Relaxed surfaces of VTc2W (Fm-3m)

Miller indices refer to the conventional cell with roughly a = 6.1 Å. A slab's termination, or an adsorbate's site, needn't be the most stable one. Unless it was free, the lattice is the bulk crystal's, which may come from another functional.

A (110) slab (14 Tc, 7 V and 7 W atoms), relaxed in PBEsol:
28
Lattice="4.313 0 0 0 6.0995 0 0 0 27.679" pbc="T T F"
V 0 0 7.391
W 0 3.05 7.379
Tc 2.156 1.534 7.495
Tc 2.156 4.566 7.495
V 2.156 3.05 9.446
W 2.156 0 9.51
Tc 0 1.53 9.531
Tc 0 4.57 9.531
V 0 0 11.695
Tc 2.156 1.529 11.687
W 0 3.05 11.679
Tc 2.156 4.57 11.687
W 2.156 0 13.839
Tc 0 1.528 13.839
V 2.156 3.05 13.839
Tc 0 4.572 13.839
V 0 0 15.984
Tc 2.156 1.529 15.992
W 0 3.05 16
Tc 2.156 4.57 15.992
Tc 0 1.53 18.148
Tc 0 4.57 18.148
W 2.156 0 18.169
V 2.156 3.05 18.233
Tc 2.156 1.534 20.184
Tc 2.156 4.566 20.184
V 0 0 20.288
W 0 3.05 20.3

A (111) slab (8 Tc, 4 V and 4 W atoms), relaxed in PBEsol with the first 6 atoms held:
16
Lattice="4.313 0 0 -2.1565 3.7352 0 0 0 27.9458" pbc="T T F"
Tc 2.156 1.245 11.772
W 0 0 12.652
Tc 0 2.49 13.533
V 2.156 1.245 14.413
Tc 0 0 15.293
W 0 2.49 16.174
V 0 0 7.661
Tc 0 2.49 8.366
W 2.156 1.245 8.975
Tc 0 0 10.046
V 0 2.49 10.835
Tc 2.156 1.245 17.056
V 0 0 18.006
Tc 0 2.49 18.812
W 2.156 1.245 19.65
Tc 0 0 20.353

A (331) slab (32 Tc, 16 V and 16 W atoms), relaxed in PBEsol:
64
Lattice="4.313 0 0 0 18.7999 0 0 0 25.9345" pbc="T T F"
V 0 18.625 7.622
Tc 0 7.755 7.927
Tc 2.156 17.231 7.911
W 0 15.716 8.128
W 2.156 6.356 8.19
Tc 0 4.845 8.518
Tc 2.156 14.34 8.551
V 2.156 3.451 8.784
V 0 12.831 8.841
Tc 0 1.949 9.151
Tc 2.156 11.39 9.246
W 2.156 0.562 9.326
W 0 9.915 9.424
Tc 2.156 8.45 9.792
Tc 0 17.785 9.839
V 0 6.938 10.057
V 2.156 16.329 10.123
Tc 2.156 5.439 10.524
Tc 0 14.836 10.553
W 0 3.965 10.857
W 2.156 13.361 10.887
Tc 2.156 2.479 11.217
Tc 0 11.878 11.249
V 0 1.02 11.496
V 2.156 10.429 11.516
Tc 0 8.932 11.886
Tc 2.156 18.324 11.889
W 2.156 7.461 12.223
W 0 16.847 12.294
Tc 0 5.953 12.598
Tc 2.156 15.357 12.627
V 2.156 4.467 12.959
V 0 13.838 12.975
Tc 0 2.948 13.307
Tc 2.156 12.352 13.337
W 2.156 1.458 13.64
W 0 10.844 13.712
Tc 2.156 9.373 14.048
Tc 0 18.781 14.045
V 0 7.876 14.418
V 2.156 17.285 14.439
Tc 2.156 6.427 14.685
Tc 0 15.826 14.718
W 0 4.945 15.047
W 2.156 14.34 15.078
Tc 2.156 3.469 15.382
Tc 0 12.866 15.411
V 0 1.976 15.811
V 2.156 11.367 15.878
Tc 2.156 0.52 16.095
Tc 0 9.855 16.143
W 2.156 8.39 16.51
W 0 17.743 16.608
Tc 0 6.915 16.689
Tc 2.156 16.356 16.784
V 2.156 5.475 17.094
V 0 14.854 17.151
Tc 0 3.965 17.383
Tc 2.156 13.46 17.417
W 0 11.949 17.745
W 2.156 2.589 17.806
Tc 0 1.075 18.024
Tc 2.156 10.55 18.008
V 2.156 18.48 18.313

A (211) slab (18 Tc, 9 V and 9 W atoms), relaxed in PBEsol:
36
Lattice="4.313 0 0 0 10.5646 0 0 0 24.7004" pbc="T T F"
W 0 5.376 7.496
Tc 0 7.914 7.541
V 0 0.074 7.589
Tc 0 2.748 7.576
V 2.156 7.101 8.52
W 2.156 1.785 8.556
Tc 2.156 4.499 8.594
Tc 2.156 9.751 8.63
V 0 3.469 9.794
W 0 8.779 9.848
Tc 0 0.858 9.882
Tc 0 6.155 9.862
Tc 2.156 2.62 11.085
W 2.156 5.254 11.088
Tc 2.156 7.899 11.093
V 2.156 10.542 11.076
Tc 0 4.401 12.345
W 0 1.761 12.35
V 0 7.043 12.35
Tc 0 9.686 12.355
Tc 2.156 0.902 13.616
V 2.156 3.545 13.625
Tc 2.156 6.187 13.607
W 2.156 8.832 13.612
Tc 0 2.664 14.819
Tc 0 7.931 14.838
V 0 0.052 14.906
W 0 5.307 14.852
W 2.156 1.736 16.144
Tc 2.156 4.335 16.07
Tc 2.156 9.587 16.107
V 2.156 6.985 16.18
Tc 0 0.773 17.124
V 0 3.447 17.112
Tc 0 6.173 17.159
W 0 8.71 17.205

A (311) slab (28 Tc, 14 V and 14 W atoms), relaxed in PBEsol:
56
Lattice="4.313 0 0 0 14.3046 0 0 0 27.6135" pbc="T T F"
W 0 1.531 7.583
Tc 2.156 5.78 8.029
Tc 0 13.186 8.034
V 2.156 3.306 8.342
V 0 10.51 8.473
Tc 2.156 0.781 8.722
Tc 0 7.856 8.89
W 0 5.182 9.133
W 2.156 12.383 9.125
Tc 2.156 9.789 9.646
Tc 0 2.637 9.727
V 2.156 7.135 10.001
V 0 14.26 10.079
Tc 2.156 4.534 10.633
Tc 0 11.679 10.589
W 0 9.067 11.021
W 2.156 1.938 11.075
Tc 0 6.478 11.504
Tc 2.156 13.641 11.483
V 2.156 11.04 11.921
V 0 3.95 11.995
Tc 2.156 8.445 12.405
Tc 0 1.308 12.451
W 2.156 5.879 12.896
W 0 13.01 12.888
Tc 0 10.405 13.339
Tc 2.156 3.254 13.38
V 2.156 0.65 13.807
V 0 7.802 13.807
Tc 2.156 12.351 14.233
Tc 0 5.2 14.275
W 0 2.595 14.726
W 2.156 9.726 14.718
Tc 2.156 7.16 15.208
Tc 0 14.297 15.163
V 0 11.655 15.619
V 2.156 4.565 15.693
Tc 2.156 1.964 16.131
Tc 0 9.127 16.11
W 2.156 13.667 16.538
W 0 6.538 16.592
Tc 0 3.926 17.025
Tc 2.156 11.071 16.981
V 0 1.345 17.535
V 2.156 8.47 17.613
Tc 0 12.968 17.887
Tc 2.156 5.816 17.967
W 2.156 3.222 18.488
W 0 10.423 18.48
Tc 0 7.749 18.723
Tc 2.156 0.519 18.891
V 0 5.095 19.14
V 2.156 12.299 19.272
Tc 0 2.419 19.58
Tc 2.156 9.825 19.584
W 0 14.074 20.031

A (221) slab (22 Tc, 11 V and 11 W atoms), relaxed in PBEsol:
44
Lattice="4.313 0 0 0 12.939 0 0 0 25.9224" pbc="T T F"
Tc 2.156 4.151 7.58
W 0 2.812 8.025
V 2.156 9.226 8.141
Tc 2.156 1.342 8.516
Tc 0 7.854 8.554
W 2.156 6.407 8.878
V 0 12.923 8.945
Tc 0 5.033 9.402
Tc 2.156 11.487 9.449
W 0 10.127 9.748
V 2.156 3.556 9.813
Tc 2.156 8.63 10.448
Tc 0 2.146 10.453
W 2.156 0.724 10.944
V 0 7.25 10.854
Tc 2.156 5.762 11.421
Tc 0 12.217 11.443
W 0 4.356 11.926
V 2.156 10.796 11.869
Tc 2.156 2.89 12.443
Tc 0 9.353 12.425
V 0 1.438 12.961
W 2.156 7.907 12.961
Tc 0 6.461 13.497
Tc 2.156 12.925 13.48
W 0 11.458 13.996
V 2.156 5.018 14.053
Tc 0 3.597 14.479
Tc 2.156 10.052 14.502
W 2.156 2.152 14.978
V 0 8.564 15.068
Tc 0 0.729 15.47
Tc 2.156 7.184 15.475
V 2.156 12.258 16.11
W 0 5.688 16.174
Tc 2.156 4.328 16.474
Tc 0 10.782 16.521
V 0 2.891 16.978
W 2.156 9.407 17.044
Tc 2.156 1.533 17.406
Tc 0 7.96 17.369
V 2.156 6.588 17.781
W 0 0.064 17.897
Tc 2.156 11.663 18.343
